Relaxed structures: Cmcm Al2TiO5(010) on Pm-3m BaSnO3(110)

2 cells of Al2TiO5(010) on 3 of BaSnO3(110), with [100] along [1-11]; the film is strained by +4.8% and −0.5% in the plane and −0.8% along its normal. The learned potential PET-MAD placed the film on the substrate, for up to three pairs of terminations. DFT then relaxed up to 6 Å on each side of the interface, with the rest of the substrate held and the rest of the film rigid, and the same atoms of each slab alone.

The interface (32 Al, 21 Ba, 143 O, 21 Sn and 16 Ti atoms), relaxed in r2SCAN+rVV10:
233
Lattice="4.1233 5.8312 0 -8.2465 5.8312 0 0 0 51.84" pbc="T T F"
O -6.184 4.471 6.756
O -2.061 4.47 6.756
O 2.063 4.471 6.756
Ba -4.122 5.684 7.764
Ba 0.001 5.684 7.764
Ba -4.122 11.515 7.764
O 0.001 2.621 7.908
O -4.122 8.452 7.908
O 0.001 8.452 7.908
Sn -2.06 2.974 8.005
Sn 2.063 2.974 8.005
Sn -2.06 8.805 8.005
O -6.185 7.136 9.204
O -2.061 7.136 9.204
O 2.062 7.136 9.204
O -2.065 4.23 9.576
O 2.058 4.23 9.576
O -2.065 10.061 9.576
O -0.001 0.017 10.835
Sn -6.185 5.826 10.839
O -4.124 5.848 10.835
Sn -2.062 5.826 10.839
O -0.001 5.848 10.835
Sn 2.061 5.826 10.839
Ba -0.002 2.889 10.886
Ba -4.126 8.72 10.886
Ba -0.003 8.72 10.886
O -2.062 1.458 12.308
O -6.185 4.373 12.308
O -2.062 4.373 12.308
O 2.062 4.373 12.308
O -6.185 7.289 12.308
O -2.062 7.289 12.308
Ba 0 0 13.766
O -4.123 2.916 13.766
Sn -2.062 2.916 13.766
O 0 2.916 13.766
Sn 2.062 2.916 13.766
Ba -4.123 5.831 13.766
Ba 0 5.831 13.766
O -4.123 8.747 13.766
Sn -2.062 8.747 13.766
O -2.062 1.458 15.224
O -6.185 4.373 15.224
O -2.062 4.373 15.224
O 2.062 4.373 15.224
O -6.185 7.289 15.224
O -2.062 7.289 15.224
O 0 0 16.682
Ba -4.123 2.916 16.682
Ba 0 2.916 16.682
Sn -6.185 5.831 16.682
O -4.123 5.831 16.682
Sn -2.062 5.831 16.682
O 0 5.831 16.682
Sn 2.062 5.831 16.682
Ba -4.123 8.747 16.682
O -2.062 1.458 18.139
O -6.185 4.373 18.139
O -2.062 4.373 18.139
O 2.062 4.373 18.139
O -6.185 7.289 18.139
O -2.062 7.289 18.139
Ba 0 0 19.597
O -4.123 2.916 19.597
Sn -2.062 2.916 19.597
O 0 2.916 19.597
Sn 2.062 2.916 19.597
Ba -4.123 5.831 19.597
Ba 0 5.831 19.597
O -4.123 8.747 19.597
Sn -2.062 8.747 19.597
O -2.062 1.458 21.055
O -6.185 4.373 21.055
O -2.062 4.373 21.055
O 2.062 4.373 21.055
O -6.185 7.289 21.055
O -2.062 7.289 21.055
O 0.014 0.082 22.517
Ba 0.003 2.906 22.452
O -4.136 5.779 22.503
Sn -2.08 5.844 22.518
O 0 5.841 22.454
Sn 2.076 5.832 22.487
Ba -4.092 8.713 22.477
Ba -0.031 8.753 22.509
Sn -6.187 5.809 22.561
O -1.998 4.33 23.883
O 2.197 4.307 23.878
O -2.246 10.076 23.9
O 2.031 7.207 24.01
O -5.986 7.222 24.109
O -2.189 7.281 24.086
O 0.047 2.678 25.202
O 0.007 8.664 25.193
Ba -0.051 5.844 25.252
Sn -2.018 2.915 25.353
Sn 2.043 2.959 25.384
Ba 3.984 5.769 25.483
Ba -4.002 5.82 25.558
Sn -1.999 8.854 25.601
O -4.247 8.602 26.111
O -6.28 4.877 26.504
O 1.852 4.423 26.663
O -2.023 4.451 26.701
O -1.881 1.955 27.16
O -2.253 7.51 27.23
O -0.002 5.976 27.634
O -4.357 3.901 27.668
Ti -2.759 3.564 28.176
Al -3.812 8.16 28.183
Al 1.138 4.716 28.278
Al -5.709 4.997 28.255
O -4.938 6.691 28.313
Al -0.78 1.596 28.555
O 0.243 3.141 28.664
Ti -1.245 6.557 28.732
O -2.951 9.704 28.748
O 2.438 5.867 28.834
O -7.564 6.47 29.194
O -5.334 9.153 29.217
O -2.288 4.963 29.414
O -0.333 7.833 29.634
O -1.842 2.403 29.802
O -2.91 7.447 29.767
O -5.06 4.685 29.968
O 0.247 5.301 29.965
Ti -6.426 7.829 29.995
Ti -4.39 10.688 29.982
Al -0.695 3.816 30.331
Al -3.888 5.979 30.298
Al -1.847 8.976 30.316
Al 1.306 6.718 30.355
O 0.689 2.786 31.203
O 2.763 5.708 31.246
O -5.308 7.061 31.176
O -3.314 9.936 31.253
O -1.236 4.109 32.034
O -3.403 5.71 32.027
O -1.386 8.588 32.045
O 0.868 7.087 32.058
Al 0.165 3.155 32.938
Al 2.227 6.071 32.938
Al -4.808 6.673 32.937
Al -2.746 9.589 32.937
Ti -2.322 4.916 33.291
Ti -0.26 7.832 33.291
O -0.741 1.61 33.38
O 1.32 4.525 33.38
O -5.964 5.304 33.378
O -3.902 8.22 33.378
O -6.446 7.83 33.857
O -4.385 10.746 33.857
O -3.358 3.462 34.032
O -1.297 6.377 34.032
O -0.812 3.848 34.513
O -3.834 5.982 34.512
O 1.25 6.764 34.513
O -1.772 8.898 34.512
Ti -7.476 6.37 34.598
Ti -5.414 9.285 34.598
Al -1.713 2.299 34.954
Al -4.986 4.612 34.95
Al 0.349 5.215 34.954
Al -2.925 7.528 34.95
O -0.339 1.298 35.866
O 1.722 4.214 35.866
O -6.364 5.618 35.865
O -4.302 8.533 35.865
O -2.24 2.699 36.653
O -4.464 4.213 36.651
O -0.179 5.615 36.653
O -2.402 7.128 36.651
Al -0.866 1.697 37.566
Al 1.196 4.613 37.566
Al -5.838 5.215 37.564
Al -3.777 8.131 37.564
Ti -3.353 3.458 37.919
Ti -1.291 6.374 37.919
O 0.289 3.067 38.007
O 2.351 5.983 38.007
O -4.933 6.762 38.005
O -2.872 9.677 38.005
O -7.477 6.373 38.484
O -5.415 9.288 38.484
O -2.327 4.919 38.659
O -0.266 7.835 38.659
O -1.842 2.39 39.14
O -4.865 4.525 39.139
O 0.219 5.306 39.14
O -2.803 7.44 39.139
Ti -6.445 7.828 39.225
Ti -4.383 10.743 39.225
Al -0.682 3.757 39.581
Al -3.956 6.07 39.577
Al 1.379 6.673 39.581
Al -1.894 8.986 39.577
O 0.708 2.771 40.462
O 2.77 5.687 40.462
O -5.35 7.056 40.459
O -3.289 9.971 40.459
O -1.197 4.12 41.318
O -3.443 5.706 41.312
O 0.865 7.036 41.318
O -1.381 8.621 41.312
Al 0.268 3.081 42.176
Al 2.33 5.997 42.176
Al -4.908 6.741 42.171
Al -2.846 9.656 42.171
O -0.778 1.635 42.55
O 1.283 4.55 42.55
Ti -2.322 4.915 42.533
O -5.928 5.275 42.539
Ti -0.26 7.83 42.533
O -3.866 8.191 42.539
O -6.446 7.831 43.15
O -4.384 10.747 43.15
O -3.364 3.465 43.312
O -1.302 6.381 43.312
O -0.859 3.879 43.89
O -3.796 5.955 43.876
O 1.203 6.795 43.89
O -1.734 8.871 43.876
Al -1.6 2.216 44.076
Al -5.1 4.691 44.063
Al 0.462 5.132 44.076
Ti -7.475 6.37 44.087
Al -3.038 7.606 44.063
Ti -5.413 9.286 44.087
O -0.414 1.379 45.1
O 1.648 4.295 45.1
O -6.284 5.531 45.092
O -4.222 8.446 45.092

The strained slab of Cmcm Al2TiO5(010) alone (32 Al, 80 O and 16 Ti atoms), relaxed in r2SCAN+rVV10:
128
Lattice="4.1233 5.8312 0 -8.2465 5.8312 0 0 0 32" pbc="T T F"
O -4.395 4.19 7.124
O -0.256 5.637 7.125
O -2.045 2.534 7.201
O -2.602 7.301 7.2
Al 0.901 4.821 8.139
Al -5.55 5.009 8.138
Ti -3.238 3.375 8.194
Ti -1.411 6.457 8.194
Al -0.88 1.708 8.277
Al -3.769 8.124 8.275
O 0.374 3.126 8.422
O 2.324 5.884 8.419
O -5.023 6.705 8.419
O -2.85 9.779 8.421
O -7.696 6.526 9.026
O -5.201 9.136 9.026
O -2.329 4.92 9.118
O -0.256 7.827 9.118
O -1.789 2.352 9.737
O -4.838 4.505 9.73
O 0.188 5.324 9.731
O -2.859 7.482 9.736
Ti -6.447 7.83 9.756
Ti -4.39 10.748 9.756
Al -0.769 3.835 10.115
Al -3.871 5.99 10.11
Al 1.263 6.732 10.111
Al -1.803 8.94 10.114
O 0.706 2.829 10.981
O 2.711 5.67 10.98
O -5.354 7 10.979
O -3.24 9.993 10.981
O -1.237 4.133 11.823
O -3.412 5.698 11.822
O 0.836 7.066 11.823
O -1.364 8.597 11.822
Al 0.162 3.156 12.714
Al 2.224 6.072 12.714
Al -4.811 6.674 12.712
Al -2.749 9.589 12.712
Ti -2.325 4.917 13.067
Ti -0.263 7.832 13.067
O -0.745 1.611 13.155
O 1.317 4.526 13.155
O -5.967 5.305 13.154
O -3.906 8.22 13.154
O -6.449 7.831 13.632
O -4.388 10.747 13.632
O -3.361 3.462 13.807
O -1.3 6.378 13.807
O -0.815 3.849 14.288
O -3.837 5.983 14.287
O 1.247 6.764 14.288
O -1.776 8.899 14.287
Ti -7.479 6.371 14.373
Ti -5.417 9.286 14.373
Al -1.716 2.3 14.729
Al -4.99 4.613 14.725
Al 0.346 5.216 14.729
Al -2.928 7.529 14.725
O -0.342 1.299 15.641
O 1.719 4.214 15.641
O -6.367 5.618 15.64
O -4.305 8.534 15.64
O -2.244 2.7 16.428
O -4.467 4.213 16.426
O -0.182 5.616 16.428
O -2.405 7.129 16.426
Al -0.869 1.698 17.341
Al 1.193 4.614 17.341
Al -5.842 5.216 17.339
Al -3.78 8.132 17.339
Ti -3.356 3.459 17.694
Ti -1.294 6.375 17.694
O 0.286 3.068 17.782
O 2.348 5.984 17.782
O -4.936 6.763 17.781
O -2.875 9.678 17.781
O -7.48 6.373 18.259
O -5.419 9.289 18.259
O -2.331 4.92 18.434
O -0.269 7.836 18.434
O -1.846 2.391 18.915
O -4.868 4.525 18.914
O 0.216 5.307 18.915
O -2.806 7.441 18.914
Ti -6.448 7.828 19
Ti -4.386 10.744 19
Al -0.685 3.758 19.356
Al -3.959 6.071 19.352
Al 1.376 6.674 19.356
Al -1.897 8.986 19.352
O 0.705 2.772 20.238
O 2.767 5.687 20.238
O -5.353 7.057 20.235
O -3.292 9.972 20.235
O -1.2 4.121 21.093
O -3.446 5.707 21.087
O 0.862 7.036 21.093
O -1.384 8.622 21.087
Al -4.911 6.741 21.947
Al -2.849 9.657 21.947
Al 0.265 3.082 21.951
Al 2.327 5.998 21.951
O -0.781 1.635 22.325
O 1.28 4.551 22.325
Ti -2.325 4.915 22.308
O -5.931 5.276 22.314
Ti -0.264 7.831 22.308
O -3.869 8.191 22.314
O -6.449 7.832 22.925
O -4.387 10.748 22.925
O -3.367 3.466 23.087
O -1.306 6.381 23.087
O -0.862 3.88 23.666
O -3.799 5.956 23.651
O 1.2 6.796 23.666
O -1.738 8.872 23.651
Al -5.103 4.692 23.839
Al -3.041 7.607 23.839
Al -1.603 2.217 23.852
Al 0.459 5.133 23.852
Ti -7.478 6.371 23.862
Ti -5.417 9.287 23.862
O -0.417 1.38 24.875
O 1.645 4.296 24.875
O -6.287 5.532 24.867
O -4.225 8.447 24.867
